Relaxed structures from a DFT study of CH3CH2CH2CH adsorbed on Al/Sc-terminated Al3Sc(111)

They can include metastable forms and reference structures, such as a clean host or a free molecule. Learned potentials proposed many of the starting structures, and made any amorphous part.

A slab (Al48C4H8Sc16), relaxed in rev-vdW-DF2 with the first 32 atoms held:
76
Lattice="11.5808 0 0 -5.7904 10.0292 0 0 0 25" pbc="T T F"
Sc 0 0 6
Al 2.895 0 6
Sc 5.79 0 6
Al 8.686 0 6
Al -1.448 2.507 6
Al 1.448 2.507 6
Al 4.343 2.507 6
Al 7.238 2.507 6
Sc -2.895 5.015 6
Al 0 5.015 6
Sc 2.895 5.015 6
Al 5.79 5.015 6
Al -4.343 7.522 6
Al -1.448 7.522 6
Al 1.448 7.522 6
Al 4.343 7.522 6
Al 1.448 0.836 8.364
Al 4.343 0.836 8.364
Al 7.238 0.836 8.364
Al 10.133 0.836 8.364
Sc 0 3.343 8.364
Al 2.895 3.343 8.364
Sc 5.79 3.343 8.364
Al 8.686 3.343 8.364
Al -1.448 5.85 8.364
Al 1.448 5.85 8.364
Al 4.343 5.85 8.364
Al 7.238 5.85 8.364
Sc -2.895 8.358 8.364
Al 0 8.358 8.364
Sc 2.895 8.358 8.364
Al 5.79 8.358 8.364
Sc 2.889 1.688 10.695
Sc 8.686 1.691 10.696
Al -2.914 6.711 10.738
Al 2.905 6.705 10.734
Al -0.003 1.726 10.76
Al 5.786 1.677 10.787
Al -1.434 4.175 10.75
Al 1.425 4.171 10.751
Al 4.371 4.157 10.763
Al 7.197 4.155 10.773
Sc -0.002 6.692 10.764
Sc 5.785 6.69 10.753
Al -4.326 9.19 10.759
Al -1.486 9.176 10.804
Al 1.472 9.178 10.801
Al 4.312 9.19 10.766
Sc -0.005 0.018 13.041
Sc 2.896 5.023 13.04
Sc 8.676 5.022 13.041
Al -0.008 4.957 13.147
Al 2.835 0.044 13.161
Al 8.724 0.043 13.159
Al 4.357 2.529 13.236
Al 4.322 7.545 13.249
Sc -0.006 9.955 13.155
Al -1.439 2.538 13.255
Al 1.434 2.529 13.252
Al 7.224 2.517 13.253
Al 5.782 4.974 13.256
Al -4.326 7.55 13.251
Al -1.561 7.562 13.286
Al 1.553 7.57 13.281
C -0.005 8.193 14.564
H -0.008 7.209 15.072
H 5.77 0.303 15.256
C -0.002 9.27 15.65
H 2.126 9.192 15.997
H -0.942 9.224 16.231
C 1.2 9.205 16.6
H 7.108 1.303 17.043
H 1.166 8.245 17.142
C 7.025 0.345 17.581
H 6.11 0.381 18.192
H 7.883 0.269 18.262

A slab (Al48C4H8Sc16), relaxed in rev-vdW-DF2 with the first 32 atoms held:
76
Lattice="11.5808 0 0 -5.7904 10.0292 0 0 0 25" pbc="T T F"
Sc 0 0 6
Al 2.895 0 6
Sc 5.79 0 6
Al 8.686 0 6
Al -1.448 2.507 6
Al 1.448 2.507 6
Al 4.343 2.507 6
Al 7.238 2.507 6
Sc -2.895 5.015 6
Al 0 5.015 6
Sc 2.895 5.015 6
Al 5.79 5.015 6
Al -4.343 7.522 6
Al -1.448 7.522 6
Al 1.448 7.522 6
Al 4.343 7.522 6
Al 1.448 0.836 8.364
Al 4.343 0.836 8.364
Al 7.238 0.836 8.364
Al 10.133 0.836 8.364
Sc 0 3.343 8.364
Al 2.895 3.343 8.364
Sc 5.79 3.343 8.364
Al 8.686 3.343 8.364
Al -1.448 5.85 8.364
Al 1.448 5.85 8.364
Al 4.343 5.85 8.364
Al 7.238 5.85 8.364
Sc -2.895 8.358 8.364
Al 0 8.358 8.364
Sc 2.895 8.358 8.364
Al 5.79 8.358 8.364
Sc 8.695 1.672 10.694
Al 4.357 4.185 10.733
Sc 0.005 6.677 10.693
Al -4.341 9.178 10.732
Al -0.005 1.699 10.755
Sc 2.893 1.673 10.761
Al 5.785 1.711 10.8
Al -1.409 4.157 10.755
Al 1.422 4.169 10.755
Al 7.215 4.163 10.767
Al -2.894 6.712 10.765
Al 2.886 6.734 10.773
Sc 5.786 6.689 10.76
Al -1.485 9.179 10.799
Al 1.444 9.195 10.779
Al 4.296 9.177 10.771
Sc -2.878 5.005 13.043
Sc 2.901 5.018 13.043
Sc 5.79 10.023 13.043
Sc 5.725 0.038 13.148
Al -1.423 2.516 13.244
Al 1.391 2.54 13.151
Al 7.308 2.531 13.175
Al 0.005 4.99 13.246
Al -1.432 7.45 13.168
Al 1.464 7.534 13.244
Al 2.895 10.007 13.24
Al 4.433 2.578 13.266
Al 5.799 4.983 13.271
Al -4.31 7.531 13.267
Al 4.313 7.539 13.273
Al -2.912 9.918 13.27
C 4.197 0.923 14.554
H 3.349 1.423 15.06
H 0.255 9.878 15.25
C 5.122 0.376 15.643
H -1.824 8.617 15.993
H 5.56 1.21 16.223
C -1.337 9.406 16.595
H 0.432 8.218 17.035
H -2.144 9.927 17.138
C -0.349 8.779 17.574
H 0.151 9.547 18.184
H -0.852 8.08 18.257

A slab (Al48C4H8Sc16), relaxed in rev-vdW-DF2 with the first 32 atoms held:
76
Lattice="11.5808 0 0 -5.7904 10.0292 0 0 0 25" pbc="T T F"
Sc 0 0 6
Al 2.895 0 6
Sc 5.79 0 6
Al 8.686 0 6
Al -1.448 2.507 6
Al 1.448 2.507 6
Al 4.343 2.507 6
Al 7.238 2.507 6
Sc -2.895 5.015 6
Al 0 5.015 6
Sc 2.895 5.015 6
Al 5.79 5.015 6
Al -4.343 7.522 6
Al -1.448 7.522 6
Al 1.448 7.522 6
Al 4.343 7.522 6
Al 1.448 0.836 8.364
Al 4.343 0.836 8.364
Al 7.238 0.836 8.364
Al 10.133 0.836 8.364
Sc 0 3.343 8.364
Al 2.895 3.343 8.364
Sc 5.79 3.343 8.364
Al 8.686 3.343 8.364
Al -1.448 5.85 8.364
Al 1.448 5.85 8.364
Al 4.343 5.85 8.364
Al 7.238 5.85 8.364
Sc -2.895 8.358 8.364
Al 0 8.358 8.364
Sc 2.895 8.358 8.364
Al 5.79 8.358 8.364
Sc 2.889 1.688 10.695
Sc 8.686 1.691 10.696
Al -1.434 4.174 10.749
Al -2.913 6.711 10.737
Al 2.905 6.705 10.734
Al -0.002 1.725 10.76
Al 5.786 1.677 10.789
Al 1.426 4.17 10.751
Al 4.371 4.156 10.763
Al 7.197 4.154 10.773
Sc -0.002 6.691 10.762
Sc 5.785 6.69 10.753
Al -4.325 9.19 10.76
Al -1.484 9.177 10.805
Al 1.471 9.178 10.803
Al 4.313 9.19 10.766
Sc -0.004 0.018 13.041
Sc 2.897 5.022 13.04
Sc 8.678 5.022 13.04
Al -0.007 4.955 13.145
Al 2.836 0.044 13.162
Al 8.726 0.041 13.156
Al 4.358 2.529 13.239
Sc -0.006 9.954 13.163
Al -1.438 2.538 13.254
Al 1.434 2.529 13.252
Al 7.225 2.518 13.254
Al 5.783 4.974 13.255
Al -4.326 7.549 13.251
Al 4.324 7.545 13.25
Al -1.561 7.564 13.277
Al 1.557 7.569 13.275
C -0.001 8.183 14.555
H -0.025 7.188 15.037
H 5.752 0.275 15.286
C -0.001 9.238 15.664
H 2.13 9.329 16.02
H -0.936 9.16 16.249
C 1.209 9.171 16.61
H 1.479 7.002 16.704
H 1.142 10.013 17.319
C 1.303 7.855 17.378
H 0.379 7.656 17.943
H 2.136 7.881 18.095

A slab (Al48C4H8Sc16), relaxed in rev-vdW-DF2 with the first 32 atoms held:
76
Lattice="11.5808 0 0 -5.7904 10.0292 0 0 0 25" pbc="T T F"
Sc 0 0 6
Al 2.895 0 6
Sc 5.79 0 6
Al 8.686 0 6
Al -1.448 2.507 6
Al 1.448 2.507 6
Al 4.343 2.507 6
Al 7.238 2.507 6
Sc -2.895 5.015 6
Al 0 5.015 6
Sc 2.895 5.015 6
Al 5.79 5.015 6
Al -4.343 7.522 6
Al -1.448 7.522 6
Al 1.448 7.522 6
Al 4.343 7.522 6
Al 1.448 0.836 8.364
Al 4.343 0.836 8.364
Al 7.238 0.836 8.364
Al 10.133 0.836 8.364
Sc 0 3.343 8.364
Al 2.895 3.343 8.364
Sc 5.79 3.343 8.364
Al 8.686 3.343 8.364
Al -1.448 5.85 8.364
Al 1.448 5.85 8.364
Al 4.343 5.85 8.364
Al 7.238 5.85 8.364
Sc -2.895 8.358 8.364
Al 0 8.358 8.364
Sc 2.895 8.358 8.364
Al 5.79 8.358 8.364
Sc 8.691 1.665 10.704
Al 4.345 4.165 10.731
Sc 0.008 6.686 10.703
Sc 5.787 6.687 10.747
Al -4.329 9.2 10.732
Al -0.008 1.718 10.769
Sc 2.893 1.674 10.767
Al 5.794 1.696 10.764
Al -1.446 4.178 10.772
Al 1.403 4.163 10.768
Al 7.191 4.164 10.801
Al -2.906 6.734 10.801
Al 2.892 6.712 10.753
Al -1.467 9.18 10.764
Al 1.487 9.171 10.758
Al 4.319 9.183 10.754
Sc 0.006 0.005 13.038
Sc 2.893 5.008 13.036
Sc 0.016 10.021 13.046
Sc 8.617 5.054 13.115
Al 7.25 2.436 13.187
Al -1.381 7.55 13.183
Al 1.479 7.531 13.249
Al 4.304 7.545 13.154
Al 2.904 9.997 13.249
Al -1.432 2.528 13.256
Al 1.418 2.525 13.277
Al 4.385 2.527 13.269
Al 5.764 4.935 13.269
Al -0.009 4.992 13.256
Al -4.285 7.582 13.27
Al -2.89 9.984 13.265
C 7.135 5.901 14.588
H 8.025 5.37 15.032
H 5.392 6.776 15.567
C 6.367 6.335 15.846
H -4.306 8.275 16.164
H 6.128 5.435 16.447
H -2.395 6.673 16.45
C 7.12 7.34 16.736
C -3.12 6.835 17.263
H 6.462 7.599 17.583
H -3.24 5.883 17.805
H -2.672 7.561 17.956

A slab (Al48C4H8Sc16), relaxed in rev-vdW-DF2 with the first 32 atoms held:
76
Lattice="11.5808 0 0 -5.7904 10.0292 0 0 0 25" pbc="T T F"
Sc 0 0 6
Al 2.895 0 6
Sc 5.79 0 6
Al 8.686 0 6
Al -1.448 2.507 6
Al 1.448 2.507 6
Al 4.343 2.507 6
Al 7.238 2.507 6
Sc -2.895 5.015 6
Al 0 5.015 6
Sc 2.895 5.015 6
Al 5.79 5.015 6
Al -4.343 7.522 6
Al -1.448 7.522 6
Al 1.448 7.522 6
Al 4.343 7.522 6
Al 1.448 0.836 8.364
Al 4.343 0.836 8.364
Al 7.238 0.836 8.364
Al 10.133 0.836 8.364
Sc 0 3.343 8.364
Al 2.895 3.343 8.364
Sc 5.79 3.343 8.364
Al 8.686 3.343 8.364
Al -1.448 5.85 8.364
Al 1.448 5.85 8.364
Al 4.343 5.85 8.364
Al 7.238 5.85 8.364
Sc -2.895 8.358 8.364
Al 0 8.358 8.364
Sc 2.895 8.358 8.364
Al 5.79 8.358 8.364
Al 0.01 1.692 10.736
Al 5.773 1.696 10.737
Sc 0 6.705 10.696
Sc 5.784 6.703 10.694
Al 1.461 9.188 10.749
Sc 2.89 1.675 10.751
Sc 8.686 1.677 10.764
Al -1.426 4.164 10.806
Al 1.419 4.176 10.762
Al 4.363 4.174 10.759
Al 7.206 4.163 10.806
Al -2.899 6.69 10.793
Al 2.892 6.741 10.76
Al -4.315 9.171 10.764
Al -1.49 9.169 10.774
Al 4.321 9.186 10.752
Sc -0.001 0.01 13.042
Sc 5.782 0.005 13.04
Sc 2.89 5.032 13.038
Al 0.037 5.051 13.148
Al 2.888 9.969 13.145
Al 1.427 2.53 13.241
Sc 8.687 4.941 13.176
Al 5.73 5.056 13.153
Al -4.329 7.545 13.238
Al 4.36 2.533 13.252
Al 7.127 2.543 13.262
Al -1.346 2.559 13.308
Al -1.461 7.534 13.254
Al 4.33 7.543 13.252
Al 1.457 7.551 13.255
Al -2.904 9.99 13.255
C 8.655 3.166 14.579
H 8.644 2.173 15.068
H -2.847 5.276 15.339
C 8.518 4.222 15.685
H -0.322 3.312 16.007
H 7.465 4.27 16.018
H -0.395 5.067 16.277
C -0.679 4.089 16.701
C -2.183 4.002 16.93
H 9.14 3.014 17.349
H -0.133 3.963 17.647
H -2.482 4.747 17.686
